Relaxed structures from a DFT study of the reaction Si2H6(g) → Si2H5* + H* (dissociative adsorption) at the two atoms of one dimer (bare Ge and bare Ge) on clean Si0.5Ge0.5(001)-2×1, strained to the lattice of Si (−2.0%)

They can include metastable forms and reference structures, such as a clean host or a free molecule. Learned potentials proposed many of the starting structures, and made any amorphous part.

A slab (Ge57H32Si55), relaxed in r2SCAN+rVV10 with the first 64 atoms held:
144
Lattice="15.3748 0 0 0 15.3748 0 0 0 27.5" pbc="T T F"
H 1.922 0.803 6.033
H 5.766 0.766 6
H 9.609 0.803 6.033
H 13.453 0.766 6
H 1.922 3.04 6.033
H 9.609 3.04 6.033
H 5.766 3.078 6
H 13.453 3.078 6
H 1.922 4.647 6.033
H 5.766 4.647 6.033
H 9.609 4.61 6
H 13.453 4.61 6
H 1.922 6.884 6.033
H 5.766 6.884 6.033
H 9.609 6.921 6
H 13.453 6.921 6
H 1.922 8.453 6
H 5.766 8.453 6
H 9.609 8.453 6
H 13.453 8.491 6.033
H 13.453 10.728 6.033
H 1.922 10.765 6
H 5.766 10.765 6
H 9.609 10.765 6
H 1.922 12.335 6.033
H 5.766 12.335 6.033
H 9.609 12.297 6
H 13.453 12.335 6.033
H 1.922 14.571 6.033
H 5.766 14.571 6.033
H 9.609 14.609 6
H 13.453 14.571 6.033
Si 1.922 1.922 7.018
Ge 5.766 1.922 7.018
Si 9.609 1.922 7.018
Ge 13.453 1.922 7.018
Si 1.922 5.766 7.018
Si 5.766 5.766 7.018
Ge 9.609 5.766 7.018
Ge 13.453 5.766 7.018
Ge 1.922 9.609 7.018
Ge 5.766 9.609 7.018
Ge 9.609 9.609 7.018
Si 13.453 9.609 7.018
Si 1.922 13.453 7.018
Si 5.766 13.453 7.018
Ge 9.609 13.453 7.018
Si 13.453 13.453 7.018
Si 0 1.922 8.424
Ge 3.844 1.922 8.424
Si 7.687 1.922 8.424
Ge 11.531 1.922 8.424
Ge 0 5.766 8.424
Si 3.844 5.766 8.424
Ge 7.687 5.766 8.424
Ge 11.531 5.766 8.424
Ge 0 9.609 8.424
Si 3.844 9.609 8.424
Si 7.687 9.609 8.424
Si 11.531 9.609 8.424
Ge 0 13.453 8.424
Ge 3.844 13.453 8.424
Si 7.687 13.453 8.424
Si 11.531 13.453 8.424
Si 7.663 -0.001 9.787
Si 15.318 0.028 9.813
Ge 7.681 3.82 9.84
Si 11.607 3.847 9.831
Ge 15.338 3.814 9.842
Si 3.898 3.868 9.788
Ge 3.829 7.688 9.818
Ge 11.532 7.718 9.846
Si 15.343 7.685 9.823
Ge 3.882 11.503 9.835
Si 7.698 11.528 9.77
Si 11.558 11.531 9.779
Si 15.37 11.533 9.813
Ge 7.652 7.713 9.85
Ge 11.547 15.342 9.859
Ge 3.83 15.373 9.87
Si 1.847 0.029 11.147
Ge 1.984 3.814 11.144
Si 1.869 7.717 11.139
Si 1.909 11.512 11.118
Si 9.62 11.531 11.085
Si 9.556 15.354 11.146
Ge 9.676 3.821 11.177
Si 9.59 7.735 11.182
Si 13.466 0 11.299
Ge 5.751 3.844 11.318
Si 13.452 3.818 11.304
Ge 5.726 7.698 11.35
Ge 13.47 7.706 11.317
Ge 5.839 11.521 11.295
Ge 13.472 11.544 11.267
Ge 5.783 15.366 11.312
Si 1.923 1.895 12.524
Si 9.597 1.869 12.511
Ge 1.92 5.79 12.532
Si 1.905 9.628 12.466
Si 9.6 9.656 12.479
Ge 1.905 13.448 12.492
Si 9.585 13.421 12.455
Ge 9.625 5.812 12.569
Si 13.442 1.912 12.687
Si 13.495 9.634 12.73
Si 13.495 13.475 12.706
Ge 5.717 1.915 12.808
Ge 13.5 5.732 12.774
Ge 5.761 5.762 12.825
Ge 5.765 9.627 12.829
Ge 5.788 13.436 12.807
Ge 0.04 1.861 14.042
Ge 11.465 2.026 14.046
Si 0.101 9.54 14
Si 3.675 9.701 14.031
Ge 11.471 9.723 14.003
Ge 11.467 13.295 13.98
Ge 7.788 1.786 14.102
Si 3.688 1.994 14.081
Si 0.1 5.907 14.119
Si 7.829 9.556 14.064
Si 3.743 13.273 14.078
Si 0.046 13.565 14.069
Si 7.833 13.553 14.066
Ge 3.758 5.634 14.218
Ge 11.51 5.602 14.185
Ge 7.77 5.946 14.205
Si 0.954 3.884 14.849
Si 2.795 7.695 14.814
Si 0.947 11.559 14.777
Si 8.728 11.554 14.797
Ge 10.593 7.685 14.946
Ge 2.854 15.306 14.882
Ge 10.543 15.332 14.863
Ge 8.722 3.854 14.962
Si 0.568 7.762 15.522
Si 8.261 15.31 15.609
Si 11.021 3.769 15.667
Ge 3.218 11.482 15.66
Ge 11.004 11.522 15.687
Ge 0.473 15.366 15.691
Ge 3.211 3.74 15.751
Ge 8.232 7.835 15.777

A slab (Ge57H38Si57), relaxed in r2SCAN+rVV10 with the first 64 atoms held:
152
Lattice="15.3748 0 0 0 15.3748 0 0 0 27.5" pbc="T T F"
H 1.922 0.803 6.033
H 5.766 0.766 6
H 9.609 0.803 6.033
H 13.453 0.766 6
H 1.922 3.04 6.033
H 9.609 3.04 6.033
H 5.766 3.078 6
H 13.453 3.078 6
H 1.922 4.647 6.033
H 5.766 4.647 6.033
H 9.609 4.61 6
H 13.453 4.61 6
H 1.922 6.884 6.033
H 5.766 6.884 6.033
H 9.609 6.921 6
H 13.453 6.921 6
H 1.922 8.453 6
H 5.766 8.453 6
H 9.609 8.453 6
H 13.453 8.491 6.033
H 13.453 10.728 6.033
H 1.922 10.765 6
H 5.766 10.765 6
H 9.609 10.765 6
H 1.922 12.335 6.033
H 5.766 12.335 6.033
H 9.609 12.297 6
H 13.453 12.335 6.033
H 1.922 14.571 6.033
H 5.766 14.571 6.033
H 9.609 14.609 6
H 13.453 14.571 6.033
Si 1.922 1.922 7.018
Ge 5.766 1.922 7.018
Si 9.609 1.922 7.018
Ge 13.453 1.922 7.018
Si 1.922 5.766 7.018
Si 5.766 5.766 7.018
Ge 9.609 5.766 7.018
Ge 13.453 5.766 7.018
Ge 1.922 9.609 7.018
Ge 5.766 9.609 7.018
Ge 9.609 9.609 7.018
Si 13.453 9.609 7.018
Si 1.922 13.453 7.018
Si 5.766 13.453 7.018
Ge 9.609 13.453 7.018
Si 13.453 13.453 7.018
Si 0 1.922 8.424
Ge 3.844 1.922 8.424
Si 7.687 1.922 8.424
Ge 11.531 1.922 8.424
Ge 0 5.766 8.424
Si 3.844 5.766 8.424
Ge 7.687 5.766 8.424
Ge 11.531 5.766 8.424
Ge 0 9.609 8.424
Si 3.844 9.609 8.424
Si 7.687 9.609 8.424
Si 11.531 9.609 8.424
Ge 0 13.453 8.424
Ge 3.844 13.453 8.424
Si 7.687 13.453 8.424
Si 11.531 13.453 8.424
Si 7.663 0.001 9.785
Si 15.322 0.028 9.816
Ge 7.681 3.82 9.841
Si 11.609 3.847 9.832
Ge 15.34 3.814 9.842
Si 3.897 3.868 9.789
Ge 3.827 7.687 9.815
Ge 7.653 7.713 9.85
Ge 11.535 7.718 9.848
Si 15.346 7.685 9.825
Ge 3.878 11.503 9.833
Si 7.695 11.527 9.768
Si 11.558 11.531 9.78
Si 15.37 11.533 9.812
Ge 3.828 0.002 9.865
Ge 11.55 15.342 9.86
Si 1.853 0.029 11.149
Ge 1.983 3.815 11.15
Si 1.872 7.721 11.142
Si 1.907 11.517 11.117
Si 9.617 11.529 11.082
Si 9.555 15.355 11.143
Ge 9.678 3.82 11.18
Si 9.591 7.735 11.181
Ge 5.751 3.844 11.318
Si 13.454 3.815 11.307
Ge 5.723 7.696 11.343
Ge 13.472 7.707 11.322
Ge 5.836 11.521 11.29
Ge 13.472 11.542 11.269
Ge 5.78 15.37 11.305
Si 13.468 15.37 11.302
Si 9.574 13.42 12.448
Si 1.922 1.896 12.528
Si 9.597 1.867 12.513
Ge 1.917 5.793 12.534
Si 1.902 9.632 12.463
Si 9.597 9.656 12.48
Ge 1.891 13.453 12.487
Ge 9.625 5.813 12.57
Si 13.444 1.907 12.69
Si 13.5 9.635 12.738
Si 13.498 13.47 12.711
Ge 5.715 1.915 12.807
Ge 13.502 5.73 12.776
Ge 5.757 5.762 12.823
Ge 5.752 9.624 12.818
Ge 5.77 13.441 12.794
Ge 11.467 2.022 14.05
Si 0.12 9.54 13.99
Si 3.671 9.712 14.028
Ge 11.468 9.716 14.003
Ge 11.456 13.297 13.963
Ge 0.04 1.849 14.051
Ge 7.786 1.785 14.103
Si 3.688 1.996 14.086
Si 0.101 5.899 14.125
Si 7.813 9.545 14.052
Si 3.73 13.266 14.066
Si 0.066 13.546 14.05
Si 7.813 13.564 14.051
Ge 3.756 5.64 14.219
Ge 11.512 5.599 14.187
Ge 7.766 5.943 14.202
Si 2.796 7.705 14.807
Si 8.679 11.556 14.772
Si 0.958 3.875 14.854
Ge 10.59 7.679 14.948
Si 0.873 11.543 14.938
Ge 2.857 15.303 14.872
Ge 10.542 15.329 14.865
Ge 8.719 3.853 14.964
Si 0.569 7.764 15.513
Ge 10.944 11.527 15.649
Si 8.255 15.306 15.608
Si 11.018 3.767 15.667
Ge 3.244 11.486 15.677
Ge 0.482 15.341 15.678
Ge 3.215 3.744 15.751
Ge 8.226 7.834 15.774
H 13.63 10.243 16.577
H 0.26 11.605 16.604
H 12.916 13.974 16.775
Si 14.369 11.203 17.422
Si 13.3 13.209 17.986
H 14.976 10.513 18.587
H 12.104 12.873 18.796
H 14.252 13.999 18.806

A slab (Ge57H38Si57), relaxed in r2SCAN+rVV10 with the first 64 atoms held:
152
Lattice="15.3748 0 0 0 15.3748 0 0 0 27.5" pbc="T T F"
H 1.922 0.803 6.033
H 5.766 0.766 6
H 9.609 0.803 6.033
H 13.453 0.766 6
H 1.922 3.04 6.033
H 9.609 3.04 6.033
H 5.766 3.078 6
H 13.453 3.078 6
H 1.922 4.647 6.033
H 5.766 4.647 6.033
H 9.609 4.61 6
H 13.453 4.61 6
H 1.922 6.884 6.033
H 5.766 6.884 6.033
H 9.609 6.921 6
H 13.453 6.921 6
H 1.922 8.453 6
H 5.766 8.453 6
H 9.609 8.453 6
H 13.453 8.491 6.033
H 13.453 10.728 6.033
H 1.922 10.765 6
H 5.766 10.765 6
H 9.609 10.765 6
H 1.922 12.335 6.033
H 5.766 12.335 6.033
H 9.609 12.297 6
H 13.453 12.335 6.033
H 1.922 14.571 6.033
H 5.766 14.571 6.033
H 9.609 14.609 6
H 13.453 14.571 6.033
Si 1.922 1.922 7.018
Ge 5.766 1.922 7.018
Si 9.609 1.922 7.018
Ge 13.453 1.922 7.018
Si 1.922 5.766 7.018
Si 5.766 5.766 7.018
Ge 9.609 5.766 7.018
Ge 13.453 5.766 7.018
Ge 1.922 9.609 7.018
Ge 5.766 9.609 7.018
Ge 9.609 9.609 7.018
Si 13.453 9.609 7.018
Si 1.922 13.453 7.018
Si 5.766 13.453 7.018
Ge 9.609 13.453 7.018
Si 13.453 13.453 7.018
Si 0 1.922 8.424
Ge 3.844 1.922 8.424
Si 7.687 1.922 8.424
Ge 11.531 1.922 8.424
Ge 0 5.766 8.424
Si 3.844 5.766 8.424
Ge 7.687 5.766 8.424
Ge 11.531 5.766 8.424
Ge 0 9.609 8.424
Si 3.844 9.609 8.424
Si 7.687 9.609 8.424
Si 11.531 9.609 8.424
Ge 0 13.453 8.424
Ge 3.844 13.453 8.424
Si 7.687 13.453 8.424
Si 11.531 13.453 8.424
Si 7.664 0 9.79
Si 15.317 0.029 9.814
Ge 7.677 3.817 9.835
Si 11.603 3.847 9.832
Ge 15.335 3.814 9.843
Si 3.898 3.868 9.788
Ge 3.833 7.687 9.815
Ge 7.655 7.714 9.849
Ge 11.533 7.718 9.845
Si 15.344 7.686 9.823
Ge 3.884 11.504 9.833
Si 7.701 11.528 9.77
Si 11.557 11.531 9.78
Si 15.37 11.533 9.812
Ge 3.829 -0.001 9.871
Ge 11.545 15.342 9.861
Si 1.846 0.027 11.148
Ge 1.982 3.812 11.145
Si 1.873 7.714 11.133
Si 1.912 11.512 11.114
Si 9.621 11.522 11.09
Ge 9.667 3.81 11.174
Si 9.592 7.726 11.181
Si 9.556 15.349 11.153
Si 13.464 0.004 11.301
Ge 5.752 3.843 11.316
Si 13.447 3.823 11.307
Ge 5.729 7.699 11.346
Ge 13.47 7.709 11.316
Ge 5.842 11.524 11.293
Ge 13.472 11.547 11.267
Ge 5.783 15.368 11.313
Si 1.923 1.894 12.528
Si 9.597 1.865 12.519
Ge 1.924 5.791 12.531
Si 1.918 9.625 12.456
Si 9.609 9.645 12.483
Ge 1.905 13.444 12.493
Si 9.587 13.413 12.459
Ge 9.629 5.796 12.552
Si 13.438 1.917 12.689
Si 13.496 9.638 12.729
Si 13.495 13.478 12.706
Ge 5.721 1.917 12.81
Ge 13.494 5.74 12.777
Ge 5.777 5.762 12.819
Ge 5.778 9.629 12.822
Ge 5.789 13.437 12.807
Ge 0.037 1.859 14.044
Si 0.112 9.541 13.979
Si 3.689 9.712 14.022
Ge 11.471 9.745 14
Ge 11.468 13.32 13.984
Ge 7.789 1.788 14.113
Si 3.691 1.997 14.084
Ge 11.469 2.052 14.06
Si 0.1 5.904 14.114
Si 7.837 9.547 14.065
Si 3.742 13.278 14.077
Si 0.045 13.563 14.069
Si 7.833 13.552 14.069
Ge 3.772 5.635 14.207
Ge 11.48 5.634 14.153
Ge 7.784 5.954 14.195
Si 0.956 3.883 14.844
Si 2.826 7.702 14.802
Si 0.946 11.557 14.777
Si 8.724 11.552 14.792
Ge 2.854 15.312 14.884
Ge 10.546 15.357 14.869
Ge 8.724 3.86 14.962
Ge 10.643 7.722 15.046
Si 0.595 7.768 15.493
Si 8.262 15.308 15.612
Ge 3.213 3.748 15.746
Si 11.025 3.812 15.663
Ge 3.22 11.484 15.659
Ge 10.999 11.536 15.676
Ge 0.472 15.363 15.69
Ge 8.218 7.834 15.793
H 14.097 10.339 16.64
H 11.386 8.04 16.807
H 13.297 6.591 17.035
Si 12.598 7.716 17.695
Si 13.822 9.696 17.951
H 15.097 9.384 18.644
H 13.013 10.615 18.789
H 11.981 7.257 18.965

A slab (Ge57H38Si57), relaxed in r2SCAN+rVV10 with the first 64 atoms held:
152
Lattice="15.3748 0 0 0 15.3748 0 0 0 27.5" pbc="T T F"
H 1.922 0.803 6.033
H 5.766 0.766 6
H 9.609 0.803 6.033
H 13.453 0.766 6
H 1.922 3.04 6.033
H 9.609 3.04 6.033
H 5.766 3.078 6
H 13.453 3.078 6
H 1.922 4.647 6.033
H 5.766 4.647 6.033
H 9.609 4.61 6
H 13.453 4.61 6
H 1.922 6.884 6.033
H 5.766 6.884 6.033
H 9.609 6.921 6
H 13.453 6.921 6
H 1.922 8.453 6
H 5.766 8.453 6
H 9.609 8.453 6
H 13.453 8.491 6.033
H 13.453 10.728 6.033
H 1.922 10.765 6
H 5.766 10.765 6
H 9.609 10.765 6
H 1.922 12.335 6.033
H 5.766 12.335 6.033
H 9.609 12.297 6
H 13.453 12.335 6.033
H 1.922 14.571 6.033
H 5.766 14.571 6.033
H 9.609 14.609 6
H 13.453 14.571 6.033
Si 1.922 1.922 7.018
Ge 5.766 1.922 7.018
Si 9.609 1.922 7.018
Ge 13.453 1.922 7.018
Si 1.922 5.766 7.018
Si 5.766 5.766 7.018
Ge 9.609 5.766 7.018
Ge 13.453 5.766 7.018
Ge 1.922 9.609 7.018
Ge 5.766 9.609 7.018
Ge 9.609 9.609 7.018
Si 13.453 9.609 7.018
Si 1.922 13.453 7.018
Si 5.766 13.453 7.018
Ge 9.609 13.453 7.018
Si 13.453 13.453 7.018
Si 0 1.922 8.424
Ge 3.844 1.922 8.424
Si 7.687 1.922 8.424
Ge 11.531 1.922 8.424
Ge 0 5.766 8.424
Si 3.844 5.766 8.424
Ge 7.687 5.766 8.424
Ge 11.531 5.766 8.424
Ge 0 9.609 8.424
Si 3.844 9.609 8.424
Si 7.687 9.609 8.424
Si 11.531 9.609 8.424
Ge 0 13.453 8.424
Ge 3.844 13.453 8.424
Si 7.687 13.453 8.424
Si 11.531 13.453 8.424
Si 7.664 0 9.789
Si 15.317 0.028 9.813
Ge 7.681 3.821 9.839
Si 11.607 3.848 9.829
Ge 15.338 3.814 9.842
Si 3.897 3.868 9.787
Ge 3.83 7.688 9.818
Ge 11.535 7.719 9.843
Si 15.343 7.684 9.824
Ge 3.88 11.504 9.834
Si 7.697 11.528 9.771
Si 11.557 11.532 9.78
Si 15.369 11.533 9.813
Ge 7.656 7.712 9.853
Ge 11.547 15.341 9.859
Ge 3.828 15.373 9.869
Si 1.846 0.029 11.147
Ge 1.983 3.814 11.145
Si 1.869 7.716 11.139
Si 1.908 11.511 11.118
Si 9.619 11.533 11.087
Si 9.559 15.355 11.147
Ge 9.677 3.828 11.176
Si 9.599 7.736 11.183
Si 13.464 0.001 11.3
Ge 5.749 3.845 11.315
Si 13.45 3.818 11.304
Ge 5.727 7.696 11.349
Ge 13.469 7.703 11.319
Ge 5.837 11.521 11.293
Ge 13.471 11.544 11.268
Ge 5.782 15.364 11.31
Si 1.919 1.896 12.525
Si 9.598 1.874 12.504
Ge 1.917 5.79 12.535
Si 1.902 9.627 12.465
Si 9.601 9.657 12.479
Ge 1.902 13.447 12.492
Si 9.584 13.423 12.458
Ge 9.623 5.82 12.567
Si 13.434 1.912 12.686
Si 13.492 9.634 12.729
Si 13.492 13.475 12.706
Ge 5.712 1.915 12.802
Ge 13.486 5.73 12.778
Ge 5.761 5.759 12.826
Ge 5.76 9.627 12.824
Ge 5.786 13.435 12.807
Ge 0.035 1.862 14.041
Ge 11.459 2.039 14.046
Si 0.097 9.541 13.998
Si 3.673 9.699 14.029
Ge 11.47 9.721 14.006
Ge 11.465 13.298 13.984
Ge 7.792 1.777 14.073
Si 3.686 1.992 14.08
Si 0.094 5.906 14.118
Si 7.823 9.554 14.055
Si 3.741 13.272 14.076
Si 0.043 13.566 14.069
Si 7.83 13.55 14.069
Ge 3.759 5.634 14.221
Ge 11.498 5.58 14.195
Ge 7.784 5.935 14.178
Si 0.95 3.885 14.85
Si 2.791 7.694 14.814
Si 8.723 11.55 14.797
Si 0.944 11.559 14.777
Ge 10.596 7.678 14.942
Ge 2.852 15.305 14.882
Ge 10.542 15.339 14.855
Ge 8.667 3.834 15.049
Si 0.563 7.762 15.52
Si 8.257 15.319 15.598
Ge 3.209 3.738 15.748
Si 11.03 3.755 15.704
Ge 3.214 11.48 15.657
Ge 10.998 11.522 15.685
Ge 0.471 15.367 15.689
Ge 8.229 7.833 15.755
H 7.768 3.535 16.762
H 6.302 5.357 17.318
H 10.094 6.062 17.727
Si 7.329 4.465 17.904
Si 9.21 5.538 18.793
H 6.705 3.53 18.874
H 9.951 4.556 19.623
H 8.734 6.654 19.65
